Relaxed surfaces of ScGa7N8 (Cm)

Miller indices refer to the conventional cell with roughly a = 10.6 Å, b = 6.5 Å, c = 7.7 Å, beta = 133.1°. A slab's termination, or an adsorbate's site, needn't be the most stable one. Unless it was free, the lattice is the bulk crystal's, which may come from another functional.

A (001) slab (14 Ga, 16 N and 2 Sc atoms), relaxed in r2SCAN with the first 16 atoms held:
32
Lattice="6.1319 0 0 -2.7446 5.4834 0 0 0 24.2201" pbc="T T F"
Ga 0.82 1.368 10.251
N -0.849 2.405 10.257
Ga 2.531 4.138 10.251
N 0.857 5.166 10.257
N -2.179 5.134 11.104
Ga 3.862 1.402 11.179
N 2.19 2.435 11.183
Ga -0.524 4.112 11.164
Sc 6.122 0.006 13.039
N 4.36 1.094 13.037
Ga 1.668 2.758 13.063
N -0.025 3.804 13.051
Ga 3.04 0.031 13.993
N 1.413 1.096 14.023
Ga 4.72 2.751 13.993
N 3.04 3.729 14.023
Sc 1.735 2.716 7.307
N 4.383 1.08 7.529
N 0.098 3.728 7.545
Ga 5.928 0.126 7.827
N 1.374 0.998 8.381
Ga -1.335 2.782 8.356
N 3.11 3.808 8.381
Ga 0.301 5.432 8.356
Ga 0.87 1.38 15.946
N -0.815 2.394 15.88
Ga 2.542 4.088 15.946
N 0.882 5.141 15.88
Ga 3.762 1.464 16.499
Ga -0.673 4.204 16.478
N -2.202 5.148 16.683
N 2.235 2.407 16.771

A (010) slab (28 Ga, 32 N and 4 Sc atoms), relaxed in r2SCAN:
64
Lattice="7.64 0 0 -0.5237 7.6301 0 0 0 27.9175" pbc="T T F"
N 0.34 6.988 7.165
N 0.277 4.184 7.514
Ga 1.5 5.614 7.608
Ga 6.703 5.605 7.562
Sc 0.329 0.391 8.85
N 6.615 1.804 9.125
Ga 0.277 3.163 9.074
N 2.702 5.504 9.096
N 5.793 6.241 9.094
N 2.052 2.283 9.229
Ga 3.28 3.65 9.343
Ga 4.07 6.813 9.402
N 4.676 3.629 10.614
N 4.233 0.454 10.748
Ga 5.61 1.883 10.656
Ga 6.024 5.065 10.667
N 0.594 7.424 10.74
Ga 2.419 1.22 10.792
N 0.143 4.282 10.757
Ga 1.431 5.724 10.774
Ga 0.361 3.132 12.329
N 2.586 5.615 12.326
N 5.718 6.142 12.312
Ga 7.082 7.607 12.282
N 6.65 1.707 12.36
N 2.135 2.308 12.39
Sc 3.563 3.808 12.372
Ga 3.952 7.004 12.392
N 0.15 4.267 13.933
Ga 5.991 5.049 13.947
Ga 1.49 5.704 13.934
N 0.603 7.421 13.856
N 4.232 0.452 13.984
Ga 2.433 1.234 13.971
Ga 5.571 1.889 13.984
N 4.685 3.606 14.062
Ga 0.394 3.189 15.526
N 5.694 6.123 15.527
Sc -0.518 7.623 15.546
N 6.668 1.8 15.591
N 2.16 2.327 15.606
Ga 3.524 3.792 15.635
N 2.568 5.522 15.558
Ga 3.919 6.947 15.588
Ga 5.513 1.909 17.143
Ga 5.977 5.035 17.126
N 4.225 0.466 17.161
N 4.676 3.609 17.177
N 0.151 4.269 17.17
Ga 2.466 1.25 17.25
Ga 1.528 5.698 17.261
N 0.594 7.444 17.304
Ga 0.512 2.998 18.516
Ga 6.838 7.465 18.575
N 5.61 6.098 18.688
N 6.784 1.688 18.821
N 2.235 2.426 18.824
N 2.533 5.619 18.793
Ga 3.835 6.978 18.843
Sc 3.887 4.206 19.067
Ga 5.582 1.799 20.31
N 4.359 0.369 20.404
Ga 3.145 1.789 20.355
N 4.422 3.173 20.752

A (001) slab (14 Ga, 16 N and 2 Sc atoms), relaxed in r2SCAN with the first 16 atoms held:
32
Lattice="6.1319 0 0 -2.7446 5.4834 0 0 0 24.2591" pbc="T T F"
N 4.418 1.059 10.25
Sc 1.689 2.744 10.237
N -0.073 3.833 10.236
Ga 6.111 0.013 10.261
Ga 3.031 0.006 11.192
N 1.351 0.985 11.222
Ga 4.738 2.77 11.192
N 3.112 3.834 11.222
Ga 0.82 1.368 13.037
N -0.849 2.405 13.043
Ga 2.531 4.138 13.037
N 0.857 5.166 13.043
Ga -0.524 4.112 13.95
N -2.179 5.134 13.89
Ga 3.862 1.402 13.964
N 2.19 2.435 13.969
N -0.803 2.398 7.529
N 0.883 5.128 7.529
Ga 0.727 1.444 7.674
Ga 2.422 4.187 7.674
N 2.292 2.372 8.188
Ga 3.946 1.35 8.272
Ga -0.517 4.107 8.3
N -2.187 5.139 8.337
N 4.382 1.081 15.827
Ga 1.706 2.734 15.944
N 0.016 3.778 15.883
Sc -2.739 5.48 15.931
Ga 2.913 0.105 16.506
Ga 4.597 2.831 16.506
N 1.43 1.082 16.81
N 3.06 3.72 16.81
